Relaxed structures: Pm-3m LaZn(111) on Fd-3m LaMg2(111)

4 cells of LaZn(111) on 3 of LaMg2(111), with [1-10] along [1-21]; the film is strained by +1.5% and +1.5% in the plane and −1.0% along its normal. The learned potential PET-MAD placed the film on the substrate, for up to three pairs of terminations. DFT then relaxed up to 6 Å on each side of the interface, with the rest of the substrate held and the rest of the film rigid, and the same atoms of each slab alone.

The interface (42 La, 36 Mg and 24 Zn atoms), relaxed in r2SCAN+rVV10:
102
Lattice="0 10.7273 0 -9.2902 -5.3637 0 0 0 40.32" pbc="T T F"
Mg -7.761 -2.685 7.342
Mg -4.653 -2.683 7.343
Mg -3.108 -0.012 7.346
Mg -7.749 2.681 7.343
Mg -4.665 2.679 7.342
Mg -1.556 2.681 7.343
Mg -6.205 5.352 7.346
Mg -0.012 5.352 7.346
Mg -1.568 8.043 7.342
La -6.208 -0.005 9.134
La -0.014 -0.005 9.134
La -3.111 5.359 9.134
Mg -6.199 3.571 9.79
Mg -0.005 3.571 9.79
Mg -3.102 8.935 9.79
La -6.199 -3.573 10.342
La -3.103 1.791 10.342
La -0.006 7.154 10.342
Mg -7.742 -0.894 12.265
Mg -4.645 -0.894 12.265
Mg -1.548 -0.894 12.265
Mg -6.193 1.788 12.265
Mg 0 1.788 12.265
Mg -7.742 4.47 12.265
Mg -4.645 4.47 12.265
Mg -1.548 4.47 12.265
Mg -3.097 7.152 12.265
La -6.193 -3.576 14.161
La -3.097 1.788 14.161
La 0 7.152 14.161
Mg -6.193 0 14.793
Mg 0 0 14.793
Mg -3.097 5.364 14.793
La -3.124 -1.786 15.413
La -6.215 3.576 15.416
La -0.03 3.571 15.411
Mg -1.521 6.255 17.238
Mg -6.225 -1.815 17.325
Mg -7.728 0.844 17.344
Mg -1.556 0.874 17.345
Mg -3.11 3.527 17.29
Mg -9.284 3.551 17.325
Mg -7.774 6.209 17.323
Mg -4.654 6.239 17.26
Mg -4.67 0.882 17.361
La -3.113 -1.789 19.153
La -6.166 3.547 19.28
La -0.045 3.505 19.273
Mg -9.214 1.678 19.831
Mg -6.263 7.071 19.772
Mg -3.19 1.726 19.962
La -2.935 5.404 20.198
La -6.276 -0.278 20.614
La -9.283 5.122 20.611
Zn -6.112 5.282 21.846
Zn -4.526 7.686 21.762
Zn -1.483 2.506 21.896
Zn -1.671 7.72 21.908
Zn -0.232 5.056 22.303
La -3.26 -0.384 22.858
La -7.765 2.297 22.875
La -7.87 -3.041 22.95
La -3.418 4.599 23.09
Zn -0.286 10.056 23.91
Zn -4.872 1.98 24.073
Zn -4.895 7.419 24.156
La -1.676 7.389 25.048
La -6.494 -0.613 25.064
La -1.617 1.997 25.099
La -6.552 4.783 25.065
Zn -3.303 -0.638 26.04
Zn -7.888 -3.278 26.148
Zn -7.904 2.079 26.126
Zn -3.352 4.753 26.186
La -4.833 2.067 27.171
La -0.188 4.749 27.171
La -4.833 7.431 27.171
La -0.188 10.113 27.171
Zn -6.381 -0.615 28.238
Zn -1.736 2.067 28.238
Zn -6.381 4.749 28.238
Zn -1.736 7.431 28.238
La -7.931 -3.295 29.311
La -3.286 -0.613 29.311
La -7.931 2.069 29.311
La -3.286 4.751 29.311
Zn -4.833 2.071 30.312
Zn -0.188 4.753 30.312
Zn -4.833 7.434 30.312
Zn -0.188 10.116 30.312
La -6.388 -0.617 31.374
La -1.743 2.065 31.374
La -6.388 4.747 31.374
La -1.743 7.428 31.374
Zn -7.933 -3.302 32.508
Zn -3.288 -0.62 32.508
Zn -7.933 2.062 32.508
Zn -3.288 4.743 32.508
La -4.835 2.06 33.303
La -0.19 4.742 33.303
La -4.835 7.423 33.303
La -0.19 10.105 33.303

The strained slab of Pm-3m LaZn(111) alone (24 La and 24 Zn atoms), relaxed in r2SCAN+rVV10:
48
Lattice="0 10.7273 0 -9.2902 -5.3637 0 0 0 25.6" pbc="T T F"
Zn -6.413 -0.849 7.221
Zn -1.768 1.832 7.221
Zn -6.413 4.514 7.221
Zn -1.768 7.196 7.221
La -7.967 -3.541 7.888
La -3.322 -0.859 7.888
La -7.967 1.823 7.888
La -3.322 4.505 7.888
Zn -4.863 1.835 8.872
Zn -0.218 4.517 8.872
Zn -4.863 7.199 8.872
Zn -0.218 9.881 8.872
La -6.406 -0.835 10.148
La -1.761 1.847 10.148
La -6.406 4.529 10.148
La -1.761 7.211 10.148
Zn -7.953 -3.515 11.043
Zn -3.308 -0.833 11.043
Zn -7.953 1.849 11.043
Zn -3.308 4.531 11.043
La -4.857 1.85 12.186
La -0.212 4.532 12.186
La -4.857 7.214 12.186
La -0.212 9.895 12.186
Zn -6.405 -0.832 13.253
Zn -1.76 1.85 13.253
Zn -6.405 4.532 13.253
Zn -1.76 7.214 13.253
La -7.955 -3.512 14.326
La -3.31 -0.83 14.326
La -7.955 1.852 14.326
La -3.31 4.534 14.326
Zn -4.857 1.854 15.328
Zn -0.212 4.535 15.328
Zn -4.857 7.217 15.328
Zn -0.212 9.899 15.328
La -6.412 -0.834 16.389
La -1.767 1.848 16.389
La -6.412 4.529 16.389
La -1.767 7.211 16.389
Zn -7.957 -3.519 17.523
Zn -3.312 -0.837 17.523
Zn -7.957 1.844 17.523
Zn -3.312 4.526 17.523
La -4.859 1.843 18.318
La -0.214 4.524 18.318
La -4.859 7.206 18.318
La -0.214 9.888 18.318

The interface (42 La, 36 Mg and 24 Zn atoms), relaxed in r2SCAN+rVV10:
102
Lattice="0 10.7273 0 -9.2902 -5.3637 0 0 0 40.32" pbc="T T F"
La -6.202 -0.009 7.256
La -3.106 5.355 7.256
La -0.009 10.718 7.256
Mg -6.2 3.571 7.58
Mg -0.007 3.571 7.58
Mg -3.103 8.934 7.58
La -6.191 -3.574 8.351
La -9.288 1.789 8.351
La -3.094 1.789 8.351
Mg -9.289 -3.576 10.193
Mg -7.743 -0.895 10.193
Mg -4.647 -0.898 10.198
Mg -1.55 -0.895 10.193
Mg -6.192 1.787 10.193
Mg -7.744 4.466 10.198
Mg -4.646 4.468 10.193
Mg -1.55 4.466 10.198
Mg -3.095 7.151 10.193
La -6.193 -3.576 12.077
La -3.097 1.788 12.077
La 0 7.152 12.077
Mg -6.193 0 12.709
Mg 0 0 12.709
Mg -3.097 5.364 12.709
La -3.097 -1.788 13.341
La -6.193 3.576 13.341
La 0 3.576 13.341
Mg -7.742 -4.47 15.238
Mg -6.193 -1.788 15.238
Mg -7.742 0.894 15.238
Mg -4.645 0.894 15.238
Mg -1.548 0.894 15.238
Mg -3.097 3.576 15.238
Mg -4.645 6.258 15.238
Mg -1.548 6.258 15.238
Mg 0 8.939 15.238
La -3.098 -1.754 16.976
La -6.196 3.573 17.086
La -0.019 3.564 17.174
Mg -6.219 -3.558 17.735
Mg -3.088 1.843 17.716
Mg -0.068 7.197 17.829
La -6.434 0.044 18.395
La -9.242 -5.328 18.45
La -3.05 5.413 18.454
Mg -3.37 0.005 19.985
Mg -4.677 -2.584 20.064
Mg -4.671 2.699 20.162
Mg -7.86 -2.567 20.298
Mg -1.517 2.516 20.347
Mg -7.813 2.728 20.279
Mg -6.109 5.439 20.28
Mg -1.542 8.29 20.27
Mg -0.553 5.436 21.127
Zn -3.542 5.725 21.477
La -6.436 0.107 22.206
Zn -6.121 -3.183 22.254
Zn -2.265 0.405 22.253
Zn -6.191 3.496 22.265
La -8.535 5.563 22.766
Zn -8.971 2.389 22.945
Zn -9.102 -2.038 23.052
La -3.155 3.219 23.168
La -3.093 8.243 23.165
Zn -5.227 5.611 23.703
Zn -4.182 0.32 24.146
La -1.279 5.653 24.775
La -6.398 -2.198 25.05
La -6.373 2.792 25.095
La -1.249 0.547 25.19
Zn -7.548 5.675 25.989
Zn -7.835 0.332 26.142
Zn -3.117 2.989 26.19
Zn -3.108 8.517 26.175
La -9.257 -2.341 27.129
La -4.612 0.341 27.129
La -9.257 3.022 27.129
La -4.612 5.704 27.129
Zn -6.16 -2.341 28.196
Zn -1.515 0.341 28.196
Zn -6.16 3.022 28.196
Zn -1.515 5.704 28.196
La -7.71 0.342 29.269
La -3.065 3.024 29.269
La -7.71 5.706 29.269
La -3.065 8.388 29.269
Zn -9.257 -2.338 30.27
Zn -4.612 0.344 30.27
Zn -9.257 3.026 30.27
Zn -4.612 5.708 30.27
La -6.168 -2.344 31.332
La -1.522 0.338 31.332
La -6.168 3.02 31.332
La -1.522 5.702 31.332
Zn -7.712 0.335 32.466
Zn -3.067 3.017 32.466
Zn -7.712 5.699 32.466
Zn -3.067 8.381 32.466
La -9.26 -2.349 33.261
La -4.614 0.333 33.261
La -9.26 3.015 33.261
La -4.614 5.697 33.261

The interface (42 La, 36 Mg and 24 Zn atoms), relaxed in r2SCAN+rVV10:
102
Lattice="0 10.7273 0 -9.2902 -5.3637 0 0 0 40.32" pbc="T T F"
La -6.202 -0.009 7.218
La -3.106 5.355 7.218
La -0.009 10.718 7.218
Mg -6.2 3.571 7.542
Mg -0.007 3.571 7.542
Mg -3.103 8.934 7.542
La -6.191 -3.574 8.312
La -9.288 1.789 8.312
La -3.094 1.789 8.312
Mg -9.289 -3.576 10.154
Mg -7.743 -0.895 10.155
Mg -4.647 -0.898 10.16
Mg -1.55 -0.895 10.155
Mg -6.192 1.787 10.154
Mg -7.744 4.466 10.16
Mg -4.646 4.468 10.155
Mg -1.55 4.466 10.16
Mg -3.095 7.151 10.154
La -6.193 -3.576 12.039
La -3.097 1.788 12.039
La 0 7.152 12.039
Mg -6.193 0 12.671
Mg 0 0 12.671
Mg -3.097 5.364 12.671
La -3.097 -1.788 13.303
La -6.193 3.576 13.303
La 0 3.576 13.303
Mg -7.742 -4.47 15.2
Mg -6.193 -1.788 15.2
Mg -7.742 0.894 15.2
Mg -4.645 0.894 15.2
Mg -1.548 0.894 15.2
Mg -3.097 3.576 15.2
Mg -4.645 6.258 15.2
Mg -1.548 6.258 15.2
Mg 0 8.939 15.2
La -9.28 -1.79 16.935
La -6.169 3.555 17.106
La -3.075 8.928 17.24
Mg -6.161 -3.543 17.684
Mg -3.091 1.741 17.698
Mg -0.043 7.161 17.696
La -6.208 -0.007 18.344
La -0.044 0.012 18.339
La -3.109 5.377 18.334
Mg -7.811 -2.654 20.046
Mg -1.491 2.742 20.049
Mg -7.824 2.645 20.142
Mg -0.001 5.287 20.063
Mg -6.196 5.435 20.088
Mg -4.582 2.634 20.151
Mg -3.186 0.022 20.425
Mg -4.627 7.977 20.416
Mg -1.506 8.101 20.424
La -6.362 -0.283 22.012
La -0.165 0.278 21.965
La -2.803 5.383 22.033
Zn -6.796 -3.587 22.376
Zn -9.019 1.204 22.423
Zn -2.696 2.349 22.42
Zn -3.098 -1.758 22.646
La -6.201 3.637 22.704
La -9.234 -1.788 23.752
La -4.33 0.693 24.185
La -4.569 6.697 24.237
La -0.358 8.808 24.178
Zn -6.286 -1.643 25.043
Zn -1.382 0.977 24.967
Zn -1.553 6.118 24.991
Zn -6.129 3.578 25.486
La -7.737 -4.44 26.045
La -7.747 0.911 26.045
La -3.038 3.583 26.038
La -3.06 -1.746 26.271
Zn -9.268 -1.764 27.239
Zn -4.623 0.918 27.239
Zn -9.268 3.6 27.239
Zn -4.623 6.282 27.239
La -6.171 -1.764 28.306
La -1.526 0.918 28.306
La -6.171 3.6 28.306
La -1.526 6.282 28.306
Zn -7.716 -4.443 29.415
Zn -3.071 -1.762 29.415
Zn -7.716 0.92 29.415
Zn -3.071 3.602 29.415
La -9.27 -1.763 30.319
La -4.625 0.919 30.319
La -9.27 3.601 30.319
La -4.625 6.283 30.319
Zn -6.167 -1.764 31.609
Zn -1.522 0.918 31.609
Zn -6.167 3.6 31.609
Zn -1.522 6.282 31.609
La -7.721 -4.449 32.618
La -3.076 -1.768 32.618
La -7.721 0.914 32.618
La -3.076 3.596 32.618
Zn -9.27 -1.769 33.211
Zn -4.625 0.913 33.211
Zn -9.27 3.595 33.211
Zn -4.625 6.277 33.211

The strained slab of Pm-3m LaZn(111) alone (24 La and 24 Zn atoms), relaxed in r2SCAN+rVV10:
48
Lattice="0 10.7273 0 -9.2902 -5.3637 0 0 0 25.6" pbc="T T F"
La -6.191 -1.82 7.184
La -1.546 0.862 7.184
La -6.191 3.544 7.184
La -1.546 6.226 7.184
Zn -7.739 0.863 8.035
Zn -3.094 3.545 8.035
Zn -7.739 6.227 8.035
Zn -3.094 8.909 8.035
La -9.261 -1.767 9.207
La -4.615 0.915 9.207
La -9.261 3.597 9.207
La -4.615 6.278 9.207
Zn -6.157 -1.754 10.238
Zn -1.512 0.928 10.238
Zn -6.157 3.61 10.238
Zn -1.512 6.292 10.238
La -7.71 -4.443 11.256
La -3.065 -1.761 11.256
La -7.71 0.921 11.256
La -3.065 3.603 11.256
Zn -9.262 -1.765 12.343
Zn -4.617 0.916 12.343
Zn -9.262 3.598 12.343
Zn -4.617 6.28 12.343
La -6.165 -1.765 13.411
La -1.52 0.916 13.411
La -6.165 3.598 13.411
La -1.52 6.28 13.411
Zn -7.71 -4.445 14.52
Zn -3.065 -1.763 14.52
Zn -7.71 0.919 14.52
Zn -3.065 3.6 14.52
La -9.264 -1.764 15.424
La -4.62 0.917 15.424
La -9.264 3.599 15.424
La -4.62 6.281 15.424
Zn -6.161 -1.765 16.713
Zn -1.516 0.916 16.713
Zn -6.161 3.598 16.713
Zn -1.516 6.28 16.713
La -7.715 -4.451 17.723
La -3.07 -1.769 17.723
La -7.715 0.913 17.723
La -3.07 3.594 17.723
Zn -9.264 -1.77 18.316
Zn -4.619 0.911 18.316
Zn -9.264 3.593 18.316
Zn -4.619 6.275 18.316
